Relaxed structures: amorphous Hf59La22Al19 oxide

A learned potential made each cell by melting and quenching, and DFT then relaxed it at 0 K.

A cell of the glass, with its volume free (Al8Hf21La8O66), relaxed in r2SCAN+rVV10:
103
Lattice="11.1856 0 0 0 11.1856 0 0 0 11.1856" pbc="T T T"
O 10.294 7.429 0.018
O 6.093 0.432 0.105
O 0.265 0.466 0.053
O 8.665 0.036 0.151
Hf 3.496 4.36 0.201
O 5.17 5.403 0.239
La 9.642 4.656 0.395
O 1.475 3.848 0.529
Hf 1.832 1.774 0.556
O 3.738 2.344 0.626
O 7.262 3.798 0.609
Hf 7.604 1.802 0.748
Al 2.491 9.709 0.936
O 4.065 9.161 1.287
O 9.599 2.316 1.417
O 2.4 0.125 1.582
O 1.151 8.771 1.605
O 8.198 6.181 1.67
O 1.179 6.29 1.741
Hf 6.467 5.291 1.813
La 7.623 8.48 1.897
La 4.799 0.456 2.155
O 0.955 2.315 2.442
O 3.495 4.383 2.378
O 5.776 7.103 2.437
La 10.88 10.89 2.405
O 6.92 1.401 2.545
Hf 1.448 4.449 2.54
Al 4.685 8.426 2.771
O 10.552 4.479 2.86
Al 10.465 2.651 3.083
O 5.861 9.734 3.117
O 9.053 9.561 3.43
O 6.217 4.224 3.463
Hf 1.25 7.733 3.452
O 3.299 7.818 3.683
O 9.816 1.159 3.769
Al 4.504 3.898 3.782
O 0.944 9.749 3.965
O 4.245 2.211 4.2
O 10.535 7.184 4.19
O 1.605 5.677 4.251
La 7.748 0.663 4.667
O 11.037 3.209 4.871
O 4.303 5.176 4.95
Hf 10.813 5.23 4.957
Hf 9.113 8.438 5.05
O 1.692 1.216 5.34
O 7.378 7.517 5.4
O 3.611 10.743 5.355
Al 3.44 1.309 5.461
Hf 3.345 6.75 5.584
O 1.616 7.969 5.636
La 6.729 5.19 5.8
O 9.11 5.335 5.845
Hf 1.764 10.234 5.766
O 7.959 9.916 6.07
O 6.875 2.113 6.328
O 10.52 9.247 6.264
O 4.618 8.043 6.401
O 9.405 1.045 6.517
Hf 0.127 2.016 6.5
O 0.368 5.658 6.906
Hf 6.511 8.522 7.053
O 0.659 0.106 7.222
O 3.945 1.779 7.165
O 5.261 4.281 7.287
Al 5.533 2.572 7.379
Hf 0.415 7.809 7.377
O 2.905 6.256 7.505
O 1.529 3.136 7.628
O 10.11 3.19 7.608
Hf 9.429 10.478 7.62
O 7.873 4.245 7.782
O 9.675 7.181 7.76
O 1.969 9.348 7.769
Hf 8.3 2.236 8.044
Hf 9.657 5.132 7.989
O 6.432 6.847 8.024
O 8.064 9.112 8.431
O 7.825 0.317 8.549
Al 2.841 2.322 8.468
Hf 1.688 5.067 8.668
O 5.482 9.57 8.693
La 3.676 8.067 8.835
O 6.327 2.46 8.942
O 10.648 9.235 8.949
O 10.367 0.597 8.999
O 1.069 7.141 9.106
Hf 0.96 10.699 9.175
O 3.284 3.773 9.411
La 6.286 4.831 9.35
O 11.066 4.849 9.538
O 2.213 1.14 9.629
O 8.566 5.831 9.739
Hf 9.038 7.789 9.656
Hf 6.901 10.387 9.899
O 8.901 2.487 10.114
O 2.601 6.034 10.51
O 2.034 9.264 10.469
Al 9.891 1.082 10.61
O 7.53 8.651 10.815
Hf 1.063 7.37 11.162
